Relaxed surfaces of Ag2ZnGeTe4 (I-42m)

Miller indices refer to the conventional cell with roughly a = 6.2 Å, c = 12.8 Å. A slab's termination, or an adsorbate's site, needn't be the most stable one. Unless it was free, the lattice is the bulk crystal's, which may come from another functional.

A (001) slab (4 Ag, 2 Ge, 8 Te and 2 Zn atoms), relaxed in r2SCAN:
16
Lattice="6.1485 0 0 0 6.1485 0 0 0 27.3591" pbc="T T F"
Ag 0 3.074 8.419
Te 4.295 1.341 8.882
Te 1.854 4.807 8.882
Zn 0 0 10.38
Ge 3.074 3.074 10.477
Te 1.459 1.637 11.991
Te 4.689 4.511 11.991
Ag 3.074 0 13.45
Ag 0 3.074 13.909
Te 4.534 1.437 15.368
Te 1.615 4.711 15.368
Ge 0 0 16.882
Zn 3.074 3.074 16.979
Te 1.221 1.733 18.477
Te 4.928 4.415 18.477
Ag 3.074 0 18.94

A (001) slab (4 Ag, 2 Ge, 8 Te and 2 Zn atoms), relaxed in r2SCAN with the first 8 atoms held:
16
Lattice="6.1485 0 0 0 6.1485 0 0 0 25.6588" pbc="T T F"
Te 1.56 1.56 10.279
Te 4.588 4.588 10.279
Ag 3.074 0 11.979
Ag 0 3.074 11.979
Te 4.635 1.514 13.68
Te 1.514 4.635 13.68
Ge 0 0 15.219
Zn 3.074 3.074 15.219
Te 4.563 1.586 7.185
Te 1.586 4.563 7.185
Zn 0 0 8.645
Ge 3.074 3.074 8.705
Te 1.595 1.595 16.847
Te 4.553 4.553 16.847
Ag 3.074 0 18.264
Ag 0 3.074 18.264

A (102) slab (10 Ag, 5 Ge, 20 Te and 5 Zn atoms), relaxed in r2SCAN:
40
Lattice="6.1485 0 0 0 17.8648 0 0 0 23.4648" pbc="T T F"
Te 4.816 2.165 6.664
Te 4.816 11.024 6.928
Te 4.476 6.912 7.344
Te 4.388 15.793 7.341
Zn 5.779 0.147 7.854
Ag 5.59 4.444 7.861
Ag 5.631 13.425 7.908
Ge 5.801 8.978 8.012
Ag 3.55 2.425 9.062
Ag 3.417 11.408 9.298
Te 1.74 0.199 9.46
Te 1.678 9.094 9.54
Te 1.602 4.537 9.554
Zn 3.08 6.71 9.647
Te 1.643 13.567 9.566
Ge 3.058 15.793 9.561
Ag 0.059 0.311 11.64
Te 4.674 2.601 11.674
Ge 0.131 4.7 11.732
Zn 0.077 13.633 11.732
Te 4.681 15.842 11.67
Te 4.674 6.8 11.79
Ag 0.059 9.089 11.825
Te 4.681 11.423 11.795
Zn 3.08 2.69 13.818
Te 1.678 0.306 13.925
Te 1.602 4.864 13.911
Ge 3.058 11.473 13.904
Te 1.643 13.698 13.899
Te 1.74 9.202 14.005
Ag 3.417 15.857 14.167
Ag 3.55 6.975 14.402
Ge 5.801 0.423 15.453
Ag 5.59 4.956 15.604
Zn 5.779 9.254 15.61
Ag 5.631 13.84 15.557
Te 4.476 2.488 16.121
Te 4.388 11.472 16.124
Te 4.816 16.242 16.537
Te 4.816 7.235 16.8

A (110) slab (6 Ag, 3 Ge, 12 Te and 3 Zn atoms), relaxed in r2SCAN with the first 8 atoms held:
24
Lattice="7.803 0 0 -2.9582 7.2205 0 0 0 25.3021" pbc="T T F"
Te 3.701 2.752 11.548
Ag 3.901 0 11.581
Ag -1.479 3.61 11.581
Te -1.68 6.363 11.614
Ge 0 0 13.754
Te -0.086 2.635 13.754
Zn 2.422 3.61 13.754
Te 2.374 6.301 13.754
Te -2.033 6.6 6.958
Te 3.723 2.737 7.335
Ag 3.334 0.037 7.878
Ag 6.075 4.121 7.878
Zn -2.884 7.171 9.321
Te -0.029 2.671 9.398
Ge 2.442 3.597 9.399
Te 2.362 6.235 9.398
Te 3.676 2.769 15.921
Te -1.653 6.345 15.863
Ag 3.998 0.015 16.027
Ag 6.347 3.516 16.027
Zn 7.397 0.272 17.514
Ge 2.458 3.586 18.144
Te -0.084 2.734 18.31
Te 2.283 6.262 18.31

A (211) slab (8 Ag, 4 Ge, 16 Te and 4 Zn atoms), relaxed in r2SCAN with the first 12 atoms held:
32
Lattice="7.803 0 0 0.5358 11.6707 0 0 0 24.7756" pbc="T T F"
Ag 6.86 5.891 10.562
Te 4.237 6.675 10.912
Zn 5.381 1.731 11.235
Te 2.873 2.635 11.598
Ag 4.437 9.241 11.907
Te 1.814 10.05 12.196
Ge 2.958 5.081 12.58
Te 0.487 5.935 12.922
Ag 1.479 0.921 13.252
Te 6.659 1.705 13.602
Zn 0.536 8.432 13.924
Te 5.831 9.336 14.288
Te 2.759 4.377 7.418
Ge 4.6 2.595 7.898
Te 1.573 11.513 7.945
Ag 3.628 0.254 8.425
Te 8.069 7.704 8.733
Ag 1.504 2.381 9.045
Zn 2.436 6.355 9.056
Te 6.607 3.331 9.502
Ge 0.612 10.063 9.862
Te 5.899 10.905 10.239
Ag 6.854 4.283 14.639
Te 4.109 5.052 14.939
Ge 5.483 0.165 15.261
Ag 3.844 7.888 15.398
Te 2.954 0.674 15.709
Zn 2.446 3.202 15.859
Te 1.377 8.163 16.371
Ag 1.364 10.785 16.713
Te 0.178 3.544 17.095
Te 6.885 0.973 17.509

A (101) slab (12 Ag, 6 Ge, 24 Te and 6 Zn atoms), relaxed in r2SCAN with the first 24 atoms held:
48
Lattice="7.803 0 0 -2.9582 11.3023 0 0 0 31.8148" pbc="T T F"
Ag 3.901 5.017 12.116
Ag -1.479 10.668 12.116
Te 0.086 1.661 12.755
Te 2.508 7.312 12.755
Zn 5.381 1.038 13.505
Zn 0 6.69 13.505
Te 4.102 3.284 14.255
Te -1.278 8.935 14.255
Ag 1.479 2.711 14.894
Ag 3.901 8.362 14.894
Te 0.049 4.971 15.575
Te 2.471 10.622 15.575
Ge 5.381 4.383 16.282
Ge 0 10.034 16.282
Te 1.68 0.927 16.99
Te 4.102 6.578 16.99
Ag 6.86 0.404 17.671
Ag 1.479 6.055 17.671
Te 5.466 2.699 18.31
Te 0.086 8.351 18.31
Zn 2.958 2.077 19.06
Zn 5.381 7.728 19.06
Te 1.68 4.322 19.81
Te 4.102 9.974 19.81
Te -0.084 11.152 7.642
Te 1.06 8.739 8.435
Te 6.913 2.25 8.58
Zn 0.582 0.132 8.862
Ag 4.241 1.756 9.281
Ag -0.834 7.469 9.781
Te 2.623 3.931 9.905
Te 4.845 9.272 10.135
Ge 0.253 3.302 10.694
Ge 2.309 9.171 10.851
Te -1.191 5.428 11.439
Te 4.081 0.08 11.508
Ag -0.916 3.549 20.562
Ag 1.595 8.993 20.758
Te 3.117 0.339 21.077
Te 5.513 6.073 21.069
Ge -2.373 11.294 21.774
Ge 3.219 4.718 21.895
Ag 4.565 2.416 22.157
Zn 4.125 8.141 22.224
Ag -0.503 7.9 22.404
Te 7.194 2.024 22.833
Te 1.966 6.936 22.958
Te -2.192 9.621 23.745
